Relaxed surfaces of LiAg4Sb (Cmmm)

Miller indices refer to the conventional cell with roughly a = 4.2 Å, b = 12.6 Å, c = 4.2 Å. A slab's termination, or an adsorbate's site, needn't be the most stable one. Unless it was free, the lattice is the bulk crystal's, which may come from another functional.

A (010) slab (24 Ag, 6 Li and 6 Sb atoms), relaxed in r2SCAN:
36
Lattice="5.9231 0 0 0.0251 5.923 0 0 0 33.0168" pbc="T T F"
Li 0.001 0.005 7.378
Sb 2.965 0.007 7.542
Ag 1.481 1.518 9.338
Ag 4.484 1.57 9.304
Ag 1.47 4.361 9.304
Ag 4.472 4.412 9.336
Ag 0.002 0.002 11.312
Ag 2.964 0 11.334
Ag 0.015 2.965 11.284
Ag 2.975 2.963 11.368
Li 1.48 1.486 13.414
Sb 4.46 1.474 13.396
Li 4.469 4.438 13.413
Sb 1.488 4.451 13.41
Ag 2.965 0.003 15.497
Ag 5.92 0.001 15.511
Ag 2.977 2.96 15.501
Ag 5.932 2.96 15.51
Ag 1.49 1.479 17.505
Ag 4.445 1.478 17.52
Ag 1.503 4.444 17.507
Ag 4.458 4.444 17.516
Sb 2.95 0.007 19.621
Sb 0.024 2.953 19.607
Li 2.966 2.966 19.604
Li 0.032 5.918 19.603
Ag 4.46 4.44 21.648
Ag 1.485 1.479 21.704
Ag 4.446 1.48 21.682
Ag 1.497 4.439 21.733
Ag 0.042 3.043 23.713
Ag 2.963 2.992 23.681
Ag 2.951 5.834 23.713
Ag 0.031 5.886 23.679
Sb 4.445 1.474 25.475
Li 1.486 1.475 25.639

A (010) slab (12 Ag, 3 Li and 3 Sb atoms), relaxed in r2SCAN with the first 6 atoms held:
18
Lattice="4.1794 0 0 0 4.1971 0 0 0 30.9286" pbc="T T F"
Ag 0 0 13.428
Ag 2.09 2.099 13.406
Ag 2.09 0 15.435
Ag 0 2.099 15.412
Li 0 0 17.523
Sb 2.09 2.099 17.523
Ag 2.09 0 7.271
Ag 0 2.099 7.288
Ag 0 0 9.218
Ag 2.09 2.099 9.222
Sb 2.09 0 11.309
Li 0 2.099 11.326
Ag 2.09 0 19.63
Ag 0 2.099 19.579
Ag 0 0 21.609
Ag 2.09 2.099 21.63
Sb 2.09 0 23.56
Li 0 2.099 23.715

A (131) slab (20 Ag, 5 Li and 5 Sb atoms), relaxed in r2SCAN:
30
Lattice="5.9231 0 0 1.462 7.6317 0 0 0 24.0813" pbc="T T F"
Li 4.443 5.94 7.145
Sb 1.478 6.039 7.069
Ag 1.489 0.87 7.282
Ag 4.429 0.889 7.286
Ag 2.916 3.327 7.331
Ag 6.003 3.386 7.342
Ag 2.974 1.588 9.636
Ag 2.93 6.707 9.593
Ag 5.973 6.723 9.61
Ag 5.917 1.622 9.667
Li 1.505 4.25 9.668
Sb 4.477 4.26 9.653
Sb 1.5 2.46 12.041
Li 4.461 2.46 12.041
Ag 1.493 7.51 11.994
Ag 4.449 7.513 11.955
Ag 2.968 5.042 12.087
Ag 5.936 5.039 12.126
Li 1.495 0.671 14.413
Sb 4.445 0.66 14.429
Ag 3.006 3.299 14.414
Ag 5.948 3.332 14.445
Ag 1.531 5.846 14.488
Ag 4.412 5.829 14.472
Ag 2.919 1.534 16.739
Ag 6.006 1.593 16.751
Ag 4.493 4.031 16.795
Ag 1.51 4.05 16.8
Li 5.941 6.612 16.936
Sb 2.983 6.513 17.012

A (151) slab (48 Ag, 12 Li and 12 Sb atoms), relaxed in r2SCAN:
72
Lattice="5.9231 0 0 2.8989 19.3211 0 0 0 25.8143" pbc="T T F"
Li 5.917 0.086 7.215
Sb 2.929 0.529 7.209
Ag 1.41 2.71 7.922
Ag 4.469 2.669 7.923
Ag 2.936 12.237 8.073
Ag 5.898 12.254 8.058
Ag 3.027 5.032 8.59
Ag 5.866 5.002 8.583
Ag 4.393 14.596 8.584
Ag 7.394 14.6 8.586
Li 5.879 17.205 8.797
Sb 4.47 7.587 8.998
Sb 2.925 17.036 9.036
Li 1.481 7.466 9.067
Ag 1.514 0.205 9.707
Ag 4.433 0.189 9.679
Ag 2.921 9.877 9.685
Ag 5.929 9.885 9.715
Ag 2.939 2.619 10.391
Ag 5.922 2.638 10.379
Ag 7.365 12.234 10.45
Ag 4.444 12.28 10.458
Sb 1.517 5.174 11.024
Li 4.467 5.178 11.043
Li 2.934 14.824 11.086
Sb 5.926 14.82 11.089
Ag 3.002 7.599 11.603
Ag 4.38 17.251 11.634
Ag 7.384 17.258 11.619
Ag 5.876 7.577 11.672
Ag 2.986 0.333 12.223
Ag 5.934 0.365 12.152
Ag 7.397 9.976 12.214
Ag 4.4 10.009 12.26
Sb 4.431 2.839 12.899
Li 1.468 2.859 12.857
Sb 2.954 12.524 12.915
Li 5.917 12.504 12.957
Ag 2.985 5.355 13.554
Ag 5.911 5.387 13.6
Ag 4.399 15.03 13.591
Ag 7.375 14.998 13.662
Ag 1.509 7.786 14.142
Ag 4.383 7.765 14.211
Ag 2.9 17.426 14.195
Ag 5.904 17.433 14.18
Sb 1.459 0.544 14.725
Li 4.451 0.539 14.729
Li 2.918 10.185 14.771
Sb 5.868 10.189 14.791
Ag 2.942 3.084 15.356
Ag 5.943 3.129 15.364
Ag 4.446 12.744 15.423
Ag 7.386 12.725 15.435
Ag 1.456 5.478 16.099
Ag 4.465 5.486 16.129
Ag 2.952 15.174 16.135
Ag 5.871 15.158 16.108
Li 5.904 7.898 16.748
Sb 2.915 7.776 16.816
Sb 7.359 17.648 16.778
Li 4.405 17.479 17.018
Ag 2.992 0.767 17.231
Ag 5.915 0.764 17.229
Ag 4.358 10.331 17.225
Ag 7.442 10.362 17.231
Ag 4.449 3.127 17.741
Ag 1.487 3.109 17.756
Ag 2.916 12.695 17.891
Ag 5.975 12.653 17.892
Sb 4.456 14.835 18.605
Li 7.391 15.278 18.599

A (041) slab (40 Ag, 10 Li and 10 Sb atoms), relaxed in r2SCAN:
60
Lattice="8.3942 0 0 2.0986 10.4105 0 0 0 26.8565" pbc="T T F"
Sb 4.2 9.128 7.312
Ag 2.088 1.378 7.787
Ag 6.303 1.269 7.863
Li 2.284 7.166 8.335
Li 6.11 7.175 8.314
Ag 6.327 4.047 8.358
Ag 2.064 4.084 8.416
Ag 2.046 9.976 8.894
Ag 6.35 9.992 8.887
Ag 4.187 2.476 9.299
Ag 8.405 2.472 9.328
Sb 8.366 5.672 9.449
Sb 4.223 5.445 9.646
Ag 4.203 8.352 10.119
Ag 8.388 8.372 10.094
Ag 6.299 0.745 10.566
Ag 2.095 0.782 10.581
Li 6.268 3.744 11.041
Li 2.133 3.701 11.051
Ag 2.089 6.596 11.358
Ag 6.303 6.615 11.383
Ag 2.101 9.498 11.753
Ag 6.286 9.503 11.763
Sb 4.224 1.999 12.201
Sb 8.361 2.08 12.165
Ag 4.187 4.977 12.604
Ag 8.406 4.977 12.554
Ag 4.192 7.838 12.945
Ag 8.398 7.789 12.979
Li 2.099 0.343 13.428
Li 6.296 0.343 13.428
Ag 2.104 3.259 13.911
Ag 6.292 3.308 13.877
Ag 2.109 6.12 14.253
Ag 6.284 6.12 14.302
Sb 6.329 9.018 14.691
Sb 2.072 9.098 14.656
Ag 4.194 1.599 15.103
Ag 8.404 1.594 15.093
Ag 4.207 4.502 15.498
Ag 8.387 4.482 15.474
Li 4.162 7.396 15.805
Li 8.422 7.354 15.815
Ag 4.2 10.316 16.276
Ag 8.391 10.352 16.29
Ag 2.092 2.745 16.737
Ag 6.302 2.725 16.762
Sb 2.073 5.653 17.21
Sb 6.324 5.425 17.407
Ag 6.285 8.625 17.529
Ag 2.109 8.621 17.557
Ag 4.25 1.121 17.962
Ag 8.34 1.105 17.97
Ag 4.232 7.013 18.44
Li 4.011 3.931 18.521
Li 8.58 3.923 18.542
Ag 8.363 7.051 18.499
Ag 8.387 9.829 18.993
Ag 4.208 9.719 19.069
Sb 2.096 1.969 19.545
